Relaxed structures from a DFT study of interstitial O in a stack of amorphous Al2O3 between Mo(110) electrodes with 6.2 more O per nm²

They can include metastable forms and reference structures, such as a clean host or a free molecule. Learned potentials proposed many of the starting structures, and made any amorphous part.

A periodic cell (Al66Mo80O114), relaxed in r2SCAN:
260
Lattice="10.3305 0 0 -0.961 10.8722 0 -0.2995 -0.2662 28.168" pbc="T T T"
Mo 1.632 2.473 0.033
Mo 9.382 2.981 0.026
Mo 4.058 4.536 0.005
Mo 8.804 5.798 0.043
Mo 6.886 1.081 0.111
Mo 4.264 1.675 0.142
Mo 1.102 5.267 0.118
Mo 0.838 10.637 0.088
Mo 3.594 7.191 0.2
Mo -0.447 9.567 2.096
Mo 7.282 10.176 2.139
Mo 2.96 0.726 2.224
Mo 7.953 2.026 2.213
Mo 5.328 2.745 2.25
Mo 2.682 3.45 2.202
Mo 7.695 4.8 2.18
Mo 5.067 5.454 2.248
Mo 2.418 6.163 2.226
Mo -0.224 6.88 2.238
Mo 7.452 7.524 2.182
Mo 4.841 8.184 2.188
Mo 0.292 1.412 2.265
Mo 0.006 4.091 2.269
Mo 2.167 8.892 2.254
Mo 4.649 10.845 2.282
Mo 9.409 0.375 4.419
Mo 3.893 4.457 4.446
Mo 6.294 6.497 4.413
Mo 0.993 7.871 4.417
Mo 8.675 8.556 4.441
Mo 0.759 10.568 4.449
Mo 6.803 1.047 4.464
Mo 4.143 1.728 4.476
Mo 1.495 2.417 4.46
Mo 9.166 3.124 4.463
Mo 6.54 3.748 4.471
Mo 1.235 5.164 4.466
Mo 8.915 5.824 4.476
Mo 3.639 7.183 4.455
Mo 6.053 9.216 4.468
Mo 3.43 9.888 4.465
Mo 5.063 5.433 6.632
Mo 7.482 7.56 6.628
Mo -0.448 9.581 6.622
Mo 2.97 0.682 6.72
Mo 0.293 1.415 6.663
Mo 7.993 2.035 6.722
Mo 5.382 2.691 6.685
Mo 2.692 3.414 6.659
Mo 0.028 4.115 6.712
Mo 7.706 4.802 6.686
Mo 2.433 6.136 6.661
Mo -0.235 6.859 6.719
Mo 4.861 8.135 6.708
Mo 2.211 8.84 6.715
Mo 7.239 10.246 6.742
Mo 5.625 -0.055 6.793
Mo 8.816 5.969 8.768
Mo 6.139 6.219 8.792
Mo 0.972 7.985 8.811
Mo 9.681 0.5 8.876
Mo 4.208 1.634 8.867
Mo 1.574 2.369 8.902
Mo 9.213 3.319 8.911
Mo 6.64 3.587 8.94
Mo 3.937 4.265 8.854
Mo 1.337 5.129 8.86
Mo 8.74 8.772 8.904
Mo 0.898 10.542 8.886
Mo 6.035 8.809 8.95
Mo 3.54 9.71 8.977
Mo 3.564 7.104 9.069
Mo 6.867 1.112 9.168
O 7.488 7.403 10.049
O -0.309 5.002 10.133
O 7.153 10.309 10.138
O 2.628 1.135 10.226
O 1.72 6.677 10.239
O 5.017 0.357 10.277
O -0.048 2.17 10.288
O 2.311 3.859 10.257
O 4.588 5.703 10.258
O 4.535 8.494 10.539
O 6.521 4.2 10.966
Al 0.227 6.533 11.38
O 7.287 1.459 11.476
Al 3.709 0.372 11.611
Al 2.738 3.238 11.825
Al 5.279 5.15 11.84
Al 7.587 7.246 11.822
Al 8.169 -0.032 11.885
Al -0.082 2.167 12.063
Al 7.302 3.08 12.07
O 8.917 6.201 12.149
O 0.438 8.204 12.105
O 4.005 2.059 12.176
O 9.88 0.443 12.254
O 5.915 6.784 12.308
O 8.012 8.912 12.315
Al 4.608 8.144 12.402
O 1.294 10.467 12.379
O 8.995 3.353 12.542
Al -0.396 9.793 12.484
O 3.668 4.596 12.635
O 3.686 9.914 12.631
O 0.883 5.493 12.696
O 3.065 7.307 12.725
Al 2.006 8.825 12.824
O 1.408 2.728 12.891
O 6.069 3.809 13.318
Al 9.561 4.897 13.363
Al 2.477 5.772 13.392
O 6.572 10.531 13.582
Al 4.685 2.651 13.69
Al 7.76 9.307 14.069
Al 4.775 10.44 14.087
O 5.063 8.572 14.159
O 5.614 1.344 14.31
O -0.826 9.611 14.286
O 8.147 5.348 14.414
O 1.731 8.635 14.542
Al 1.729 3.205 14.759
O 0.068 4.07 14.8
O 3.374 2.472 14.878
Al 6.77 4.317 14.923
O 2.25 5.076 15.017
O 7.413 7.929 15.053
O 7.987 3.036 15.431
O -0.187 6.942 15.425
Al 0.162 8.716 15.484
Al 8.406 6.579 15.598
O 3.695 10.467 15.581
O 5.892 5.838 15.651
Al 5.622 7.697 15.655
Al 2.836 9.01 15.87
Al 4.684 1.457 15.975
O 5.557 3.369 16.091
Al 0.805 5.573 16.104
O 0.959 2.305 16.216
Al 9.603 3.161 16.247
O 3.9 7.697 16.343
O 1.376 9.285 16.809
Al 7.111 2.619 16.919
O 6.339 9.101 17.008
O 9.221 9.119 17
O 6.171 1.112 17.086
O -0.439 4.707 17.15
Al 5.574 4.944 17.229
O 8.103 6.646 17.322
O 1.716 6.395 17.433
O 3.482 1.366 17.469
O 8.771 2.118 17.588
Al 1.746 1.707 17.661
Al 7.792 8.344 17.686
O 7.122 4.223 17.799
Al 3.568 6.689 17.77
O 3.863 4.808 17.907
Al 5.696 10.487 17.903
Al 0.218 9.567 18.032
O 5.429 6.627 18.108
Al 8.68 5.232 18.49
O 1.157 0.328 18.619
O 4.183 9.903 18.584
Al 4.164 0.482 18.849
O 1.683 2.975 18.927
Al 1.128 6.813 19.067
Al 2.973 4.153 19.247
O 7.571 0.311 19.291
Al 8.492 1.93 19.322
O 2.959 7.573 19.268
O 0.326 8.537 19.433
O -0.524 6.351 19.491
O 7.581 8.19 19.485
Al 6.272 6.848 19.626
O 9.264 3.774 19.703
O 7.458 5.635 19.904
O 2.172 10.343 19.9
O 5.118 1.338 19.976
O 2.049 5.471 20.028
Al 0.448 3.051 20.195
Al 3.383 9.088 20.157
O -0.341 1.418 20.331
O 7.17 2.718 20.286
Al 9.182 7.857 20.382
Al 1.5 -0.121 20.467
O 3.806 3.495 20.651
O 4.926 6.618 20.749
Al 6.491 0.379 20.79
Al 7.747 4.28 20.94
Al 5.461 2.785 21.039
Al 3.155 6.536 20.971
O 4.769 9.625 21.145
O -0.83 9.81 21.288
O 2.603 8.086 21.677
Al 9.509 0.475 21.845
O 2.003 0.82 21.83
O 1.108 3.534 21.797
O 6.114 4.363 21.862
O 6.934 10.551 21.92
O 6.044 1.508 22.21
Al 2.897 3.776 22.209
O 9.08 7.518 22.18
O 8.876 4.697 22.286
O 3.445 5.466 22.41
Al 5.319 5.889 22.421
Al 5.89 9.169 22.443
O 8.925 2.103 22.455
O 6.278 7.459 22.666
Al -0.352 3.454 22.837
Al -0.988 9.139 23.126
Al 3.016 0.875 23.219
Al 7.384 1.92 23.227
O 3.678 2.574 23.233
Al 8.93 6.125 23.291
Al 2.207 8.523 23.341
O -0.123 0.113 23.491
O 2.843 10.156 23.648
O 0.508 8.561 23.881
O 5.358 9.202 24.143
O 7.104 3.289 24.304
O 0.049 5.763 24.277
O 5.151 5.86 24.314
O 7.924 8.976 24.313
O 0.162 3.005 24.417
O 7.61 6.12 24.44
Al 6.61 7.676 24.548
O 7.409 0.833 24.609
O 2.514 7.28 24.582
Al 0.498 1.243 24.75
O 2.226 1.294 24.77
O 2.578 4.31 24.884
Al 4.143 10.243 24.926
Al 3.495 5.855 25.036
Al 6.462 4.784 25.058
Al 3.551 2.656 25.176
Al 0.678 7.269 25.212
Al 7.552 10.489 25.241
O 4.864 1.113 25.261
Al 0.836 4.453 25.355
Al 6.316 2.119 25.484
O 5.148 3.542 25.763
O 9.928 0.41 26.006
O 6.572 7.725 26.447
O -0.617 7.836 26.385
O 1.224 5.998 26.464
O 4.203 9.395 26.462
O 4.078 5.889 26.748
O 7.031 4.981 26.814
O 0.34 3.511 26.855
O 6.779 10.396 26.907
O 7.306 2.286 26.95
O 2.979 2.638 26.971
O 1.545 9.106 27.029
Mo 8.314 7.921 27.885
Mo 5.87 6.353 27.966
Mo 5.658 8.937 27.969
Mo 9.377 0.282 28.074
Mo 0.564 7.51 28.087
Mo 3.166 9.711 28.148
Mo 6.195 3.532 28.157

A periodic cell (Al66Mo80O114), relaxed in r2SCAN:
260
Lattice="10.3305 0 0 -0.961 10.8722 0 -0.2995 -0.2662 28.168" pbc="T T T"
Mo 1.552 2.519 0.035
Mo 9.343 3.001 0.029
Mo 4.067 4.462 0.019
Mo 8.8 5.821 0.036
Mo 0.979 7.795 0.029
Mo 6.874 1.094 0.11
Mo 4.247 1.697 0.063
Mo 1.08 5.274 0.111
Mo 3.488 9.825 0.063
Mo 0.821 10.691 0.068
Mo 3.587 7.233 0.186
Mo -0.465 9.561 2.147
Mo 7.275 10.173 2.144
Mo 2.948 0.721 2.213
Mo 7.953 2.013 2.208
Mo 2.693 3.436 2.187
Mo 7.698 4.787 2.192
Mo 2.447 6.144 2.244
Mo -0.208 6.875 2.24
Mo 7.462 7.516 2.178
Mo 4.86 8.152 2.217
Mo 4.626 10.826 2.244
Mo 0.293 1.397 2.252
Mo 5.339 2.732 2.285
Mo 0.011 4.084 2.269
Mo 5.084 5.441 2.261
Mo 2.147 8.887 2.27
Mo 9.406 0.374 4.431
Mo 6.301 6.48 4.429
Mo 1.008 7.857 4.426
Mo 8.681 8.551 4.439
Mo 6.816 1.032 4.476
Mo 4.151 1.711 4.478
Mo 1.5 2.404 4.459
Mo 9.17 3.111 4.462
Mo 6.547 3.727 4.464
Mo 3.899 4.445 4.461
Mo 1.239 5.15 4.468
Mo 8.919 5.812 4.477
Mo 3.646 7.17 4.463
Mo 6.057 9.208 4.467
Mo 3.43 9.878 4.466
Mo 0.758 10.559 4.464
Mo 5.068 5.416 6.637
Mo 7.486 7.546 6.635
Mo -0.444 9.573 6.625
Mo 2.973 0.674 6.726
Mo 0.295 1.408 6.665
Mo 7.991 2.025 6.727
Mo 5.382 2.683 6.691
Mo 2.694 3.4 6.655
Mo 0.03 4.106 6.716
Mo 7.713 4.791 6.691
Mo 2.437 6.124 6.67
Mo -0.23 6.854 6.724
Mo 4.868 8.126 6.711
Mo 2.217 8.833 6.723
Mo 7.247 10.236 6.748
Mo 5.629 -0.065 6.796
Mo 8.814 5.957 8.773
Mo 6.146 6.218 8.801
Mo 0.972 7.975 8.814
Mo 9.679 0.491 8.877
Mo 4.208 1.628 8.867
Mo 1.574 2.366 8.904
Mo 9.218 3.315 8.913
Mo 6.635 3.59 8.933
Mo 3.943 4.269 8.856
Mo 1.344 5.119 8.861
Mo 8.743 8.767 8.911
Mo 0.898 10.538 8.887
Mo 6.036 8.806 8.954
Mo 3.542 9.703 8.979
Mo 3.57 7.099 9.072
Mo 6.871 1.101 9.16
O -0.305 4.991 10.133
O 7.483 7.404 10.054
O 7.144 10.31 10.141
O 2.627 1.131 10.225
O 1.723 6.669 10.24
O 5.016 0.353 10.277
O -0.047 2.166 10.29
O 2.318 3.853 10.259
O 4.587 5.7 10.267
O 4.539 8.491 10.543
O 6.523 4.199 10.964
Al 0.23 6.531 11.379
O 7.287 1.462 11.475
Al 3.709 0.372 11.611
Al 2.737 3.24 11.831
Al 5.282 5.147 11.847
Al 7.588 7.246 11.827
Al 8.166 -0.028 11.886
Al -0.082 2.167 12.065
Al 7.304 3.082 12.07
O 8.919 6.199 12.146
O 0.44 8.203 12.103
O 4.004 2.06 12.176
O 9.878 0.443 12.255
O 5.916 6.782 12.313
O 8.014 8.911 12.316
Al 4.61 8.143 12.405
O 1.293 10.467 12.377
O 8.996 3.354 12.543
Al -0.396 9.792 12.481
O 3.669 4.594 12.641
O 3.685 9.916 12.631
O 0.885 5.492 12.697
O 3.067 7.307 12.725
Al 2.008 8.826 12.821
O 1.407 2.728 12.894
O 6.069 3.814 13.316
Al 9.562 4.897 13.364
Al 2.478 5.773 13.394
O 6.572 10.534 13.581
Al 4.684 2.655 13.69
Al 7.762 9.311 14.069
Al 4.776 10.444 14.086
O 5.064 8.576 14.158
O 5.616 1.349 14.308
O -0.824 9.613 14.283
O 8.147 5.352 14.411
O 1.732 8.635 14.539
Al 1.728 3.208 14.761
O 0.067 4.074 14.802
O 3.373 2.475 14.878
Al 6.77 4.323 14.922
O 2.25 5.078 15.02
O 7.414 7.933 15.051
O 7.986 3.042 15.43
O -0.187 6.945 15.422
Al 0.164 8.719 15.48
O 5.892 5.844 15.649
Al 8.407 6.583 15.596
O 3.695 10.473 15.579
Al 5.624 7.703 15.654
Al 2.837 9.015 15.865
Al 4.684 1.462 15.973
O 5.556 3.376 16.088
Al 0.805 5.579 16.105
O 0.958 2.308 16.217
Al 9.602 3.166 16.249
O 3.901 7.704 16.341
O 1.377 9.291 16.804
Al 7.11 2.627 16.919
O 6.343 9.111 17.004
O 9.223 9.123 16.994
O 6.17 1.119 17.087
O -0.438 4.714 17.151
Al 5.574 4.952 17.227
O 8.103 6.653 17.319
O 1.714 6.406 17.432
O 3.483 1.37 17.467
O 8.768 2.127 17.589
Al 1.747 1.711 17.661
Al 7.793 8.35 17.681
O 7.122 4.233 17.796
Al 3.566 6.696 17.768
O 3.86 4.818 17.901
Al 5.704 10.497 17.904
Al 0.218 9.575 18.024
O 5.427 6.635 18.106
Al 8.681 5.243 18.491
O 1.155 0.333 18.616
O 4.196 9.909 18.588
Al 4.172 0.489 18.846
O 1.683 2.982 18.922
Al 1.126 6.825 19.067
Al 2.97 4.163 19.241
O 7.568 0.325 19.297
Al 8.486 1.946 19.324
O 2.96 7.581 19.266
O 0.326 8.556 19.433
O -0.527 6.37 19.49
O 7.578 8.203 19.479
Al 6.271 6.86 19.623
O 9.265 3.786 19.704
O 7.457 5.648 19.901
O 2.177 10.342 19.884
O 5.112 1.347 19.982
O 2.046 5.481 20.024
Al 0.447 3.052 20.189
Al 3.389 9.095 20.154
O -0.349 1.425 20.324
O 7.16 2.74 20.278
Al 9.177 7.879 20.383
Al 1.506 -0.141 20.457
O 3.806 3.513 20.645
Al 6.487 0.388 20.793
O 4.929 6.639 20.752
Al 7.74 4.296 20.939
Al 5.456 2.797 21.044
Al 3.156 6.545 20.964
O 4.757 9.642 21.159
O -0.837 9.807 21.279
O 2.6 8.091 21.676
Al 9.505 0.477 21.834
O 2.01 0.806 21.814
O 1.109 3.537 21.792
O 6.11 4.382 21.865
O 6.931 10.552 21.923
O 6.054 1.521 22.207
Al 2.897 3.79 22.205
O 9.061 7.528 22.179
O 8.873 4.707 22.284
O 8.925 2.109 22.442
O 3.442 5.481 22.405
Al 5.311 5.906 22.428
Al 5.872 9.191 22.463
O 6.256 7.481 22.689
Al -0.356 3.46 22.823
Al -0.992 9.144 23.129
Al 3.023 0.878 23.202
Al 7.39 1.934 23.227
O 3.691 2.58 23.207
Al 8.913 6.136 23.289
Al 2.203 8.523 23.339
O -0.124 0.115 23.48
O 2.83 10.151 23.668
O 0.505 8.552 23.872
O 5.361 9.236 24.17
O 7.099 3.305 24.299
O 0.025 5.788 24.29
O 5.137 5.868 24.324
O 7.937 8.977 24.338
O 0.139 3.02 24.412
O 7.6 6.132 24.445
O 7.434 0.859 24.61
O 2.512 7.295 24.608
Al 6.605 7.694 24.562
Al 0.487 1.254 24.735
O 2.209 1.331 24.721
O 2.559 4.319 24.855
Al 4.113 10.24 24.971
Al 6.449 4.792 25.057
Al 3.488 5.852 25.055
O 4.873 1.123 25.23
Al 3.534 2.66 25.153
Al 0.691 7.263 25.219
Al 7.549 10.5 25.247
Al 0.817 4.455 25.349
Al 6.312 2.128 25.47
O 5.128 3.546 25.748
O 9.926 0.429 26.004
O 1.194 5.968 26.46
O 6.588 7.721 26.454
O -0.344 8.094 26.486
O 4.231 9.365 26.495
O 7.02 4.971 26.817
O 4.052 5.869 26.774
O 7.29 2.286 26.945
O 2.904 2.652 26.937
O 0.281 3.526 26.851
O 6.779 10.398 26.912
O 3.064 -0.061 27.085
Mo 8.367 7.908 27.894
Mo 5.87 6.335 27.976
Mo 5.686 8.923 27.975
Mo 9.374 0.267 28.087
Mo 6.175 3.524 28.164

A periodic cell (Al66Mo80O114), relaxed in r2SCAN:
260
Lattice="10.3305 0 0 -0.961 10.8722 0 -0.2995 -0.2662 28.168" pbc="T T T"
Mo 1.63 2.473 0.034
Mo 9.38 2.982 0.028
Mo 4.057 4.538 0
Mo 8.804 5.799 0.045
Mo 6.886 1.081 0.11
Mo 4.262 1.674 0.144
Mo 1.101 5.268 0.119
Mo 0.837 10.637 0.086
Mo 3.591 7.191 0.199
Mo -0.447 9.567 2.097
Mo 7.282 10.176 2.139
Mo 2.959 0.726 2.224
Mo 7.952 2.026 2.213
Mo 5.327 2.745 2.249
Mo 2.681 3.45 2.202
Mo 7.694 4.8 2.18
Mo 5.067 5.454 2.247
Mo 2.417 6.163 2.227
Mo -0.225 6.879 2.238
Mo 7.451 7.524 2.182
Mo 4.84 8.184 2.188
Mo 0.292 1.412 2.265
Mo 0.005 4.091 2.27
Mo 2.167 8.892 2.254
Mo 4.648 10.845 2.282
Mo 9.408 0.375 4.419
Mo 3.893 4.457 4.445
Mo 6.294 6.497 4.413
Mo 0.992 7.871 4.417
Mo 8.675 8.557 4.441
Mo 0.758 10.569 4.45
Mo 6.802 1.047 4.463
Mo 4.142 1.728 4.476
Mo 1.494 2.417 4.46
Mo 9.165 3.124 4.464
Mo 6.538 3.747 4.47
Mo 1.234 5.165 4.467
Mo 8.914 5.825 4.476
Mo 3.639 7.183 4.455
Mo 6.052 9.216 4.468
Mo 3.429 9.888 4.465
Mo 5.062 5.433 6.632
Mo 7.48 7.561 6.628
Mo -0.45 9.582 6.623
Mo 2.97 0.682 6.721
Mo 0.293 1.415 6.664
Mo 7.993 2.035 6.721
Mo 5.381 2.691 6.685
Mo 2.691 3.414 6.659
Mo 0.027 4.115 6.713
Mo 7.705 4.802 6.687
Mo 2.432 6.136 6.662
Mo -0.236 6.86 6.72
Mo 4.859 8.135 6.707
Mo 2.209 8.84 6.715
Mo 7.238 10.246 6.741
Mo 5.624 -0.056 6.793
Mo 8.813 5.97 8.768
Mo 6.136 6.223 8.792
Mo 0.97 7.986 8.812
Mo 9.678 0.504 8.875
Mo 4.208 1.634 8.868
Mo 1.574 2.369 8.902
Mo 9.212 3.319 8.912
Mo 6.639 3.586 8.94
Mo 3.936 4.265 8.854
Mo 1.337 5.129 8.86
Mo 8.736 8.777 8.905
Mo 0.899 10.542 8.886
Mo 6.034 8.81 8.95
Mo 3.539 9.71 8.977
Mo 3.562 7.104 9.069
Mo 6.868 1.113 9.168
O 7.489 7.401 10.05
O -0.311 5.003 10.133
O 7.158 10.303 10.137
O 2.629 1.135 10.226
O 1.719 6.677 10.238
O 5.017 0.356 10.277
O -0.048 2.17 10.288
O 2.311 3.858 10.257
O 4.587 5.702 10.258
O 4.535 8.493 10.538
O 6.519 4.196 10.967
Al 0.227 6.531 11.38
O 7.29 1.455 11.474
Al 3.71 0.371 11.611
Al 2.739 3.236 11.825
Al 5.278 5.149 11.839
Al 7.587 7.245 11.823
Al 8.171 -0.037 11.885
Al -0.081 2.166 12.064
Al 7.302 3.076 12.07
O 0.439 8.202 12.106
O 4.006 2.058 12.177
O 8.917 6.2 12.15
O 9.882 0.442 12.254
O 5.915 6.782 12.307
O 8.012 8.911 12.316
Al 4.608 8.143 12.403
O 1.295 10.466 12.38
O 8.995 3.351 12.542
Al -0.394 9.792 12.485
O 3.669 4.594 12.634
O 3.687 9.913 12.631
O 0.883 5.491 12.696
O 3.066 7.305 12.725
Al 2.007 8.824 12.824
O 1.409 2.726 12.891
O 6.07 3.806 13.319
Al 9.562 4.895 13.363
Al 2.477 5.77 13.391
O 6.573 10.53 13.582
Al 4.686 2.649 13.691
Al 7.761 9.305 14.07
Al 4.776 10.438 14.088
O 5.065 8.57 14.159
O 5.615 1.341 14.31
O -0.825 9.609 14.287
O 8.148 5.345 14.415
O 1.732 8.634 14.543
Al 1.73 3.203 14.759
O 0.069 4.067 14.8
O 3.375 2.47 14.879
Al 6.771 4.315 14.923
O 2.251 5.074 15.017
O 7.415 7.926 15.052
O 7.988 3.034 15.431
O -0.186 6.94 15.425
Al 0.163 8.714 15.485
Al 8.407 6.577 15.598
O 3.696 10.465 15.581
O 5.893 5.836 15.652
Al 5.624 7.696 15.654
Al 2.837 9.008 15.871
Al 4.685 1.455 15.975
O 5.559 3.367 16.091
Al 0.807 5.572 16.104
O 0.96 2.302 16.216
Al 9.604 3.159 16.247
O 3.902 7.695 16.343
O 1.376 9.282 16.811
Al 7.113 2.617 16.92
O 6.341 9.098 17.007
O 9.222 9.117 17.001
O 6.173 1.11 17.085
O -0.437 4.705 17.15
Al 5.576 4.942 17.229
O 8.104 6.644 17.322
O 1.717 6.394 17.433
O 3.482 1.364 17.469
O 8.772 2.116 17.588
Al 1.747 1.704 17.662
Al 7.792 8.341 17.686
O 7.123 4.221 17.8
Al 3.569 6.686 17.77
O 3.864 4.806 17.906
Al 5.698 10.485 17.902
Al 0.218 9.566 18.033
O 5.43 6.625 18.108
Al 8.682 5.231 18.489
O 1.159 0.326 18.622
O 4.186 9.9 18.582
Al 4.167 0.48 18.848
O 1.683 2.974 18.926
Al 1.131 6.813 19.068
Al 2.973 4.152 19.245
O 7.573 0.308 19.291
Al 8.493 1.926 19.322
O 2.96 7.571 19.268
O 0.327 8.54 19.438
O -0.522 6.352 19.489
O 7.582 8.189 19.485
Al 6.274 6.845 19.627
O 9.266 3.776 19.704
O 7.461 5.634 19.905
O 2.177 10.341 19.901
O 5.122 1.337 19.973
O 2.05 5.469 20.028
Al 0.448 3.049 20.194
Al 3.386 9.085 20.156
O -0.344 1.419 20.332
O 7.173 2.716 20.286
Al 9.182 7.854 20.383
Al 1.505 -0.132 20.468
O 3.807 3.492 20.649
Al 6.493 0.377 20.789
O 4.927 6.617 20.75
Al 7.751 4.279 20.939
Al 5.463 2.783 21.036
Al 3.156 6.534 20.972
O 4.771 9.623 21.144
O -0.83 9.809 21.291
O 2.605 8.084 21.677
Al 9.509 0.475 21.845
O 2.005 0.814 21.831
O 1.109 3.531 21.797
O 6.115 4.361 21.859
O 6.934 10.55 21.92
O 6.043 1.506 22.208
Al 2.898 3.774 22.206
O 9.082 7.516 22.181
O 8.877 4.696 22.287
O 3.446 5.463 22.409
Al 5.321 5.886 22.422
Al 5.892 9.167 22.443
O 8.924 2.102 22.457
O 6.278 7.457 22.669
Al -0.351 3.452 22.836
Al -0.986 9.139 23.126
Al 3.018 0.874 23.219
Al 7.381 1.919 23.227
O 3.677 2.574 23.234
Al 8.931 6.124 23.293
Al 2.209 8.522 23.341
O -0.124 0.113 23.492
O 2.846 10.155 23.647
O 0.51 8.562 23.883
O 5.36 9.2 24.143
O 7.096 3.288 24.303
O 0.05 5.764 24.279
O 5.15 5.851 24.313
O 7.926 8.976 24.313
O 0.163 3.006 24.417
O 7.611 6.12 24.442
Al 6.614 7.678 24.549
O 7.409 0.832 24.609
O 2.515 7.279 24.581
Al 0.5 1.244 24.75
O 2.227 1.291 24.771
O 2.578 4.309 24.887
Al 4.146 10.244 24.924
Al 3.496 5.854 25.036
Al 6.462 4.785 25.061
Al 3.55 2.654 25.178
Al 0.68 7.271 25.214
Al 7.555 10.49 25.24
O 4.864 1.115 25.256
Al 0.836 4.454 25.356
Al 6.316 2.118 25.485
O 5.149 3.541 25.779
O 9.93 0.412 26.006
O 6.571 7.726 26.447
O -0.617 7.836 26.386
O 1.226 5.999 26.466
O 4.205 9.401 26.461
O 4.078 5.892 26.747
O 7.032 4.982 26.815
O 7.309 2.286 26.949
O 0.339 3.512 26.856
O 6.781 10.396 26.907
O 2.976 2.635 26.971
O 1.546 9.102 27.028
Mo 8.314 7.924 27.886
Mo 5.869 6.355 27.966
Mo 5.657 8.938 27.969
Mo 9.378 0.283 28.075
Mo 0.564 7.511 28.088
Mo 3.165 9.711 28.147
Mo 6.192 3.531 28.153
